Relaxed surfaces of NaPaO3 (Pm-3m)

Miller indices refer to the conventional cell with roughly a = 4.3 Å. A slab's termination, or an adsorbate's site, needn't be the most stable one. Unless it was free, the lattice is the bulk crystal's, which may come from another functional.

A (100) slab (8 Na, 24 O and 8 Pa atoms), relaxed in r2SCAN with the first 24 atoms held:
40
Lattice="4.3293 0 0 0 8.6586 0 0 0 32.8173" pbc="T T F"
Na 0 0 12.079
O 2.165 2.165 12.079
Na 0 4.329 12.079
O 2.165 6.494 12.079
O 2.165 0 14.244
O 0 2.165 14.244
Pa 2.165 2.165 14.244
O 2.165 4.329 14.244
O 0 6.494 14.244
Pa 2.165 6.494 14.244
Na 0 0 16.409
O 2.165 2.165 16.409
Na 0 4.329 16.409
O 2.165 6.494 16.409
O 2.165 0 18.573
O 0 2.165 18.573
Pa 2.165 2.165 18.573
O 2.165 4.329 18.573
O 0 6.494 18.573
Pa 2.165 6.494 18.573
Na 0 0 20.738
O 2.165 2.165 20.738
Na 0 4.329 20.738
O 2.165 6.494 20.738
Na 0 6.487 7.456
O 2.165 6.488 7.877
O 0 2.166 9.917
O 0 6.491 9.903
Pa 2.165 6.494 9.912
Pa 2.165 2.165 9.978
O 2.165 0.108 10.109
O 2.165 4.221 10.114
O 2.165 4.438 22.708
O 2.165 8.551 22.703
Pa 2.165 6.495 22.839
O 0 2.162 22.914
Pa 2.165 2.165 22.905
O 0 6.495 22.9
O 2.165 2.158 24.941
Na 0 2.158 25.361

A (100) slab (4 Na, 12 O and 4 Pa atoms), relaxed in r2SCAN with the first 10 atoms held:
20
Lattice="4.3293 0 0 0 4.3293 0 0 0 30.6526" pbc="T T F"
O 2.165 0 12.079
O 0 2.165 12.079
Pa 2.165 2.165 12.079
Na 0 0 14.244
O 2.165 2.165 14.244
O 2.165 0 16.409
O 0 2.165 16.409
Pa 2.165 2.165 16.409
Na 0 0 18.573
O 2.165 2.165 18.573
O 2.165 0 7.791
O 0 2.165 7.791
Pa 2.165 2.165 7.782
O 2.165 2.165 9.847
Na 0 0 9.94
O 2.165 0 20.71
O 0 2.165 20.71
Pa 2.165 2.165 20.806
Na 0 0 22.512
O 2.165 2.165 22.787

A (110) slab (5 Na, 15 O and 5 Pa atoms), relaxed in r2SCAN with the first 13 atoms held:
25
Lattice="4.3293 0 0 0 6.1226 0 0 0 30.8065" pbc="T T F"
Na 0 0 12.342
O 0 3.061 12.342
Pa 2.165 3.061 12.342
O 2.165 1.531 13.873
O 2.165 4.592 13.873
O 0 0 15.403
Pa 2.165 0 15.403
Na 0 3.061 15.403
O 2.165 1.531 16.934
O 2.165 4.592 16.934
Na 0 0 18.465
O 0 3.061 18.465
Pa 2.165 3.061 18.465
O 2.165 4.339 8.469
Na 0 3.485 9.256
O 0 6.083 9.444
Pa 2.165 6.059 9.403
O 2.165 1.767 10.553
O 2.165 4.95 11.219
O 2.165 4.95 19.588
O 2.165 1.767 20.254
O 0 6.083 21.362
Pa 2.165 6.059 21.403
Na 0 3.485 21.55
O 2.165 4.339 22.338

A (310) slab (16 Na, 48 O and 16 Pa atoms), relaxed in r2SCAN with the first 24 atoms held:
80
Lattice="8.6586 0 0 0 13.6905 0 0 0 26.4524" pbc="T T F"
O 2.165 6.161 11.857
O 6.494 6.161 11.857
O 2.165 13.006 11.857
O 6.494 13.006 11.857
O 0 4.107 12.542
Pa 2.165 4.107 12.542
O 4.329 4.107 12.542
Pa 6.494 4.107 12.542
Na 0 10.952 12.542
Na 4.329 10.952 12.542
O 2.165 2.054 13.226
O 6.494 2.054 13.226
O 2.165 8.899 13.226
O 6.494 8.899 13.226
O 0 0 13.911
Pa 2.165 0 13.911
O 4.329 0 13.911
Pa 6.494 0 13.911
Na 0 6.845 13.911
Na 4.329 6.845 13.911
O 2.165 4.792 14.595
O 6.494 4.792 14.595
O 2.165 11.637 14.595
O 6.494 11.637 14.595
O 2.165 11.314 8.166
O 4.501 2.897 8.292
O 8.487 2.897 8.292
O 2.165 4.785 8.386
Pa 6.494 2.627 8.526
Pa 2.165 2.868 8.55
O 6.494 0.579 8.71
O 2.165 0.889 8.833
Na 0.447 9.788 8.999
Na 3.882 9.788 8.999
Na 0.424 6.361 9.115
Na 3.905 6.361 9.115
O 6.494 7.181 9.212
O 2.165 7.933 9.219
Pa 6.494 12.328 9.821
Pa 2.165 12.388 9.777
O 6.494 10.245 9.861
O 4.434 12.257 9.905
O 8.554 12.257 9.905
O 6.494 3.011 10.544
O 2.165 2.979 10.661
O 2.165 10.469 10.757
Pa 6.494 8.151 10.968
O 4.367 8.434 11.03
O 8.621 8.434 11.03
Pa 2.165 8.309 11.238
Na 0.158 1.581 11.503
Na 4.171 1.581 11.503
Na 4.488 2.526 14.95
Na 8.5 2.526 14.95
Pa 6.494 9.489 15.215
O 0.037 9.363 15.422
O 4.292 9.363 15.422
Pa 2.165 9.646 15.484
O 6.494 7.328 15.696
O 6.494 1.128 15.791
O 2.165 1.096 15.908
O 0.105 5.541 16.548
O 4.224 5.541 16.548
Pa 2.165 5.47 16.632
O 2.165 7.553 16.592
Pa 6.494 5.409 16.675
O 6.494 9.865 17.233
O 2.165 10.617 17.241
Na 4.753 11.437 17.338
Na 8.235 11.437 17.338
Na 4.777 8.009 17.453
Na 8.211 8.009 17.453
O 6.494 3.218 17.62
O 2.165 3.528 17.743
Pa 6.494 1.239 17.902
Pa 2.165 1.48 17.926
O 6.494 13.013 18.067
O 0.172 1.21 18.16
O 4.158 1.21 18.16
O 6.494 6.484 18.286
